Relaxed structures from a DFT study of the reaction CCO* → C2* + O* on Mo(110) precovered with 10.7 O per nm²

They can include metastable forms and reference structures, such as a clean host or a free molecule. Learned potentials proposed many of the starting structures, and made any amorphous part.

A slab (Mo64O12), relaxed in rev-vdW-DF2 with the first 32 atoms held:
76
Lattice="10.9074 0 0 -3.6358 10.2836 0 0 0 22.5" pbc="T T F"
Mo 0 0 6
Mo 2.727 0 6
Mo 5.454 0 6
Mo 8.181 0 6
Mo -0.909 2.571 6
Mo 1.818 2.571 6
Mo 4.545 2.571 6
Mo 7.272 2.571 6
Mo -1.818 5.142 6
Mo 0.909 5.142 6
Mo 3.636 5.142 6
Mo 6.363 5.142 6
Mo -2.727 7.713 6
Mo 0 7.713 6
Mo 2.727 7.713 6
Mo 5.454 7.713 6
Mo 0.909 1.285 8.226
Mo 3.636 1.285 8.226
Mo 6.363 1.285 8.226
Mo 9.089 1.285 8.226
Mo 0 3.856 8.226
Mo 2.727 3.856 8.226
Mo 5.454 3.856 8.226
Mo 8.181 3.856 8.226
Mo -0.909 6.427 8.226
Mo 1.818 6.427 8.226
Mo 4.545 6.427 8.226
Mo 7.272 6.427 8.226
Mo -1.818 8.998 8.226
Mo 0.909 8.998 8.226
Mo 3.636 8.998 8.226
Mo 6.363 8.998 8.226
Mo 0.849 5.142 10.435
Mo 0.08 0.004 10.466
Mo -0.891 2.573 10.463
Mo 1.84 2.57 10.455
Mo 4.578 2.572 10.47
Mo 7.278 2.563 10.451
Mo 3.579 5.131 10.458
Mo 6.335 5.141 10.5
Mo 9.056 5.145 10.489
Mo -2.672 7.676 10.509
Mo 0.055 7.7 10.451
Mo 2.76 7.692 10.46
Mo 5.494 7.688 10.476
Mo -0.815 10.282 10.458
Mo 1.894 10.28 10.476
Mo 4.617 10.279 10.47
Mo -0.026 3.728 12.639
Mo 2.614 3.817 12.579
Mo 1.042 1.188 12.669
Mo 6.503 1.234 12.736
Mo 9.224 1.228 12.731
Mo 3.741 1.254 12.731
Mo 8.108 3.723 12.675
Mo 5.349 3.814 12.678
Mo 1.466 6.329 12.689
Mo 4.201 6.368 12.682
Mo -1.376 8.977 12.675
Mo 1.32 9.013 12.685
Mo 4.042 9.015 12.69
Mo 6.762 9.014 12.668
Mo -1.27 6.322 12.819
Mo 6.872 6.386 12.863
O 0.036 7.616 13.673
O 2.758 7.631 13.658
O 5.486 7.643 13.701
O -2.752 7.872 13.734
O 2.362 0.32 13.902
O 5.098 0.31 13.923
O 7.844 0.297 13.938
O 10.598 0.33 13.912
O 6.654 2.918 13.896
O 9.544 2.907 13.879
O 3.901 2.97 13.853
O 8.249 5.345 13.869
